Relaxed crystal structures

Fe2Ir3 (R-3m), relaxed in r2SCAN:
{"group": "R-3m", "cell": {"a": 2.697, "c": 32.188}, "sites": [["Fe", "6c", 0, 0, 0.3991], ["Ir", "3a", 0, 0, 0], ["Ir", "6c", 0, 0, 0.2025]]}

FeIr3Al4 (P4/mmm), relaxed in r2SCAN:
{"group": "P4/mmm", "cell": {"a": 2.953, "c": 11.839}, "sites": [["Fe", "1a", 0, 0, 0], ["Ir", "1b", 0, 0, 0.5], ["Ir", "2g", 0, 0, 0.2446], ["Al", "2h", 0.5, 0.5, 0.112], ["Al", "2h", 0.5, 0.5, 0.3709]]}

Fe3Ir13 (Amm2), relaxed in r2SCAN:
{"group": "Amm2", "cell": {"a": 7.654, "b": 7.569, "c": 7.679}, "sites": [["Fe", "2a", 0, 0, 0], ["Fe", "4c", 0.2519, 0, 0.2594], ["Ir", "2a", 0, 0, 0.5074], ["Ir", "2b", 0.5, 0, 0.0035], ["Ir", "2b", 0.5, 0, 0.5042], ["Ir", "4c", 0.249, 0, 0.7568], ["Ir", "4d", 0, 0.2456, 0.2536], ["Ir", "4e", 0.5, 0.2475, 0.2556], ["Ir", "8f", 0.2492, 0.2478, 0.0068]]}

Sc2FeIr5B2 (P4/mbm), relaxed in r2SCAN:
{"group": "P4/mbm", "cell": {"a": 9.356, "c": 3.035}, "sites": [["Sc", "4g", 0.1765, 0.6765, 0], ["Fe", "2a", 0, 0, 0], ["Ir", "2c", 0, 0.5, 0.5], ["Ir", "8j", 0.0696, 0.2158, 0.5], ["B", "4g", 0.375, 0.875, 0]]}
